Relaxed surfaces of SO3 (P21/c)

Miller indices refer to the conventional cell with roughly a = 6.1 Å, b = 4.1 Å, c = 9.1 Å, beta = 110.0°. A slab's termination, or an adsorbate's site, needn't be the most stable one. Unless it was free, the lattice is the bulk crystal's, which may come from another functional.

A (001) slab (24 O and 8 S atoms), relaxed in r2SCAN+rVV10:
32
Lattice="4.0305 0 0 0 6.0617 0 0 0 29.2447" pbc="T T F"
O 1.247 1.057 6.783
O 2.926 2.529 7.649
S 1.922 1.291 7.996
O 0.577 4.199 7.983
S 3.929 3.218 8.731
O 2.612 0.329 8.758
O 0.911 1.986 9.068
O 3.24 3.424 9.942
O 0.789 5.649 10.959
O 3.116 1.028 11.83
O 1.423 2.691 12.171
S 0.096 5.855 12.167
S 2.112 1.713 12.914
O 3.437 4.877 12.911
O 1.101 0.479 13.252
O 2.805 1.919 14.123
O 1.226 4.142 15.122
O 2.93 5.583 15.992
O 0.593 1.184 16.334
S 1.919 4.348 16.33
S 3.934 0.207 17.077
O 2.608 3.371 17.074
O 0.914 5.034 17.415
O 3.241 0.413 18.286
O 0.79 2.638 19.302
O 3.119 4.075 20.177
S 0.102 2.843 20.514
O 1.418 5.733 20.486
S 2.109 4.77 21.249
O 3.453 1.863 21.262
O 1.104 3.533 21.595
O 2.784 5.004 22.462

A (100) slab (24 O and 8 S atoms), relaxed in r2SCAN+rVV10:
32
Lattice="4.0305 0 0 0 8.8498 0 0 0 22.6914" pbc="T T F"
O 3.388 1.183 6.792
O 0.725 3.284 6.812
O 2.658 5.608 6.792
O 1.29 7.708 6.812
S 0.044 2.226 7.444
S 1.971 6.65 7.444
O 1.055 1.453 8.463
O 3.069 2.974 8.487
O 0.961 5.878 8.463
O 2.977 7.398 8.487
S 2.068 2.189 9.507
S 3.977 6.614 9.507
O 2.763 1.122 10.108
O 3.283 5.547 10.108
O 1.385 3.222 10.177
O 0.63 7.646 10.177
O 3.4 3.271 12.514
O 2.646 7.696 12.514
O 1.267 0.946 12.583
O 0.748 5.371 12.583
S 0.053 4.303 13.185
S 1.962 8.728 13.185
O 2.976 0.614 14.228
O 1.054 3.519 14.204
O 3.07 5.039 14.228
O 0.961 7.944 14.204
S 2.059 4.267 15.248
S 3.986 8.692 15.248
O 0.642 0.884 15.899
O 2.741 3.209 15.88
O 1.373 5.309 15.899
O 3.305 7.634 15.88

A (10-3) slab (48 O and 16 S atoms), relaxed in r2SCAN+rVV10:
64
Lattice="4.0305 0 0 0 17.2986 0 0 0 26.3107" pbc="T T F"
O 3.45 1.853 6.794
O 1.097 0.225 7.312
O 2.777 15.817 7.264
S 0.094 1.353 7.923
O 2.518 7.878 8.201
S 2.102 16.609 8.212
O 3.168 4.562 8.613
O 0.835 6.248 8.697
O 3.113 0.438 8.813
O 0.783 2.119 8.883
S 1.842 7.365 9.324
O 1.414 16.136 9.347
S 3.858 5.32 9.579
O 3.495 13.861 9.7
O 2.851 10.55 10.083
O 2.853 6.439 10.206
O 1.154 12.237 10.181
O 1.154 8.122 10.293
O 0.517 4.815 10.698
S 0.148 13.347 10.819
S 2.162 11.3 11.056
O 2.6 2.536 11.19
O 3.238 16.526 11.628
O 0.908 0.913 11.693
O 3.168 12.412 11.693
O 0.835 14.096 11.794
O 1.47 10.787 12.17
S 1.913 2.036 12.314
O 3.441 8.527 12.603
S 3.93 17.292 12.585
O 2.809 5.225 13.036
O 1.106 6.907 13.107
O 2.925 1.117 13.204
O 1.222 2.798 13.275
S 0.1 8.031 13.726
O 0.59 16.796 13.708
S 2.117 5.988 13.997
O 2.56 14.535 14.141
O 3.196 11.226 14.517
O 3.122 7.111 14.617
O 0.863 12.91 14.617
O 0.793 8.797 14.683
O 1.431 5.488 15.12
S 1.869 14.022 15.255
S 3.883 11.976 15.492
O 3.513 3.209 15.613
O 2.877 17.2 16.017
O 1.178 1.584 16.105
O 2.876 13.085 16.13
O 1.18 14.773 16.228
O 0.535 11.462 16.611
S 0.173 2.704 16.732
S 2.189 0.658 16.986
O 2.617 9.186 16.964
O 3.247 5.904 17.427
O 0.918 7.586 17.497
O 3.195 1.776 17.614
O 0.862 3.462 17.698
O 1.513 0.146 18.11
S 1.928 8.714 18.099
S 3.937 6.671 18.388
O 2.933 7.799 18.999
O 1.254 9.506 19.046
O 0.581 6.171 19.517

A (20-1) slab (48 O and 16 S atoms), relaxed in r2SCAN+rVV10:
64
Lattice="4.0305 0 0 0 16.6384 0 0 0 28.0849" pbc="T T F"
O 2.556 5.804 6.787
O 1.199 7.781 7.518
S 1.876 6.569 7.754
O 3.358 9.997 8.302
O 0.865 5.5 8.452
O 2.883 6.92 8.988
O 0.697 11.966 9.03
S 0.015 10.758 9.267
S 3.885 5.84 9.683
O 2.684 14.171 9.8
O 3.195 4.631 9.894
O 1.025 9.686 9.967
O 3.04 11.109 10.502
O 1.32 16.139 10.542
O 0.54 6.59 10.659
S 2 14.927 10.77
S 2.039 10.028 11.197
O 3.468 1.716 11.329
O 2.732 8.819 11.404
O 0.989 13.851 11.462
O 3.006 15.271 12.007
O 0.814 3.659 12.125
O 1.356 10.775 12.176
S 0.121 2.448 12.319
S 4.006 14.183 12.695
O 2.583 5.881 12.868
O 3.309 12.975 12.893
O 1.126 1.357 12.994
O 3.141 2.774 13.555
O 1.199 7.823 13.659
O 0.661 14.92 13.68
S 1.894 6.614 13.853
S 2.137 1.682 14.232
O 2.832 0.473 14.426
O 3.369 10.015 14.405
O 0.89 5.522 14.529
O 2.904 6.94 15.091
O 1.448 2.415 15.217
O 0.721 11.96 15.192
S 0.025 10.752 15.39
S 3.91 5.848 15.766
O 2.674 14.16 15.909
O 3.217 4.637 15.96
O 1.024 9.664 16.078
O 3.042 11.083 16.623
O 1.299 16.115 16.681
O 0.562 6.58 16.756
S 1.992 14.907 16.888
S 2.031 10.008 17.315
O 3.491 1.706 17.426
O 2.71 8.796 17.543
O 0.991 13.825 17.583
O 3.006 15.248 18.118
O 0.835 3.665 18.191
O 1.346 10.764 18.285
S 0.146 2.456 18.402
S 4.016 14.177 18.818
O 1.148 1.376 19.097
O 3.333 12.968 19.055
O 3.165 2.797 19.633
O 0.673 14.938 19.783
S 2.154 1.727 20.331
O 2.831 0.515 20.567
O 1.475 2.492 21.298

A (101) slab (36 O and 12 S atoms), relaxed in r2SCAN+rVV10:
48
Lattice="4.0305 0 0 0 12.3148 0 0 0 27.7447" pbc="T T F"
O 0.799 2.199 6.786
O 3.466 0.306 7.705
S 0.121 1.531 7.822
O 3.145 2.665 8.422
O 1.322 10.52 8.797
O 1.13 1.296 9.08
S 2.141 2.424 9.681
O 2.686 8.644 9.749
O 1.459 3.65 9.806
S 2.002 9.871 9.846
O 3.008 11.016 10.427
O 2.831 1.744 10.704
O 0.73 6.575 10.852
O 0.991 9.656 11.106
S 4.008 10.79 11.693
O 3.397 4.718 11.846
O 0.662 12.015 11.813
S 0.055 5.945 11.915
O 3.079 7.1 12.477
O 3.312 10.121 12.719
O 1.258 2.697 12.961
O 1.066 5.751 13.176
S 2.079 6.895 13.747
O 1.393 8.121 13.846
O 2.637 0.818 13.898
S 1.952 2.044 13.998
O 2.964 3.188 14.568
O 2.773 6.242 14.784
O 0.718 11.132 15.026
O 0.951 1.839 15.267
S 3.976 2.994 15.83
O 0.633 4.221 15.899
O 3.368 9.239 15.932
S 0.023 10.464 16.051
O 3.04 11.598 16.639
O 3.3 2.364 16.892
O 1.2 7.194 17.041
O 1.023 10.238 17.318
O 2.571 5.289 17.938
S 2.029 11.383 17.899
O 1.344 0.295 17.996
S 1.89 6.515 18.064
O 2.901 7.643 18.664
O 2.708 10.733 18.948
O 0.886 6.274 19.323
S 3.91 7.408 19.922
O 0.565 8.632 20.04
O 3.232 6.739 20.959

A (10-1) slab (24 O and 8 S atoms), relaxed in r2SCAN+rVV10:
32
Lattice="4.0305 0 0 0 8.8584 0 0 0 26.0312" pbc="T T F"
O 3.426 2.027 6.747
S 0.076 2.393 7.924
O 0.754 3.608 8.139
O 1.087 1.144 8.191
O 3.1 2.278 9.201
O 2.787 8.674 9.226
S 2.098 1.02 9.463
O 2.609 5.422 9.643
O 1.413 1.37 10.643
S 1.925 5.77 10.823
O 0.92 4.513 11.084
O 1.231 6.974 11.056
O 3.247 3.191 12.126
O 2.935 5.652 12.097
S 3.94 4.394 12.358
O 3.433 8.806 12.496
O 0.597 4.746 13.535
S 0.09 0.299 13.673
O 0.784 1.502 13.906
O 1.095 7.9 13.934
O 3.111 0.181 14.948
O 2.799 6.578 14.975
S 2.106 7.782 15.208
O 2.617 3.323 15.388
O 1.421 8.129 16.388
S 1.933 3.673 16.568
O 0.93 2.415 16.83
O 1.243 4.878 16.805
O 2.944 3.55 17.84
O 3.277 1.085 17.892
S 3.955 2.3 18.107
O 0.605 2.667 19.285
